Relaxed structures: P63/mmc Hf(0001) on P63/mmc Ti2GaC(0001)

1 cell of Hf(0001) on 1 of Ti2GaC(0001), with [2-1-10] along [11-20]; the film is strained by −3.7% and −3.7% in the plane and +1.4% along its normal. The learned potential PET-MAD placed the film on the substrate, for up to three pairs of terminations. DFT then relaxed up to 6 Å on each side of the interface, with the rest of the substrate held and the rest of the film rigid, and the same atoms of each slab alone.

The interface (C2Ga2Hf5Ti4), relaxed in r2SCAN+rVV10:
13
Lattice="3.0644 0 0 -1.5322 2.6538 0 0 0 38.4" pbc="T T F"
Ga 0.001 1.769 7.29
Ti 1.53 0.885 9.416
C 1.53 2.653 10.573
Ti -0.002 1.769 11.713
Ga 1.532 0.885 13.871
Ti 0.002 1.768 16.059
C -1.531 2.653 17.193
Ti 1.533 0.884 18.347
Hf -1.525 2.651 20.914
Hf 1.525 0.89 23.448
Hf 0.001 0.002 26.03
Hf 1.531 0.884 28.622
Hf 1.527 2.653 31.096

The strained slab of P63/mmc Hf(0001) alone (Hf5), relaxed in r2SCAN+rVV10:
5
Lattice="3.0644 0 0 -1.5322 2.6538 0 0 0 24" pbc="T T F"
Hf 3.032 0.019 6.94
Hf 1.509 0.898 9.359
Hf 3.057 0.006 11.997
Hf 1.522 0.888 14.589
Hf 3.051 0.004 17.062

The interface (C2Ga2Hf5Ti4), relaxed in r2SCAN+rVV10:
13
Lattice="3.0644 0 0 -1.5322 2.6538 0 0 0 38.4" pbc="T T F"
Ti 0.001 1.769 7.431
C -1.53 2.653 8.575
Ti 1.535 0.885 9.716
Ga 0 1.769 11.879
Ti 1.534 0.884 14.059
C -1.531 2.654 15.202
Ti 0 1.77 16.34
Ga 1.531 0.886 18.516
Hf 0.004 1.767 20.858
Hf 3.053 0.008 23.359
Hf -0.007 1.774 25.982
Hf 3.055 0.003 28.573
Hf -0.013 1.772 31.047
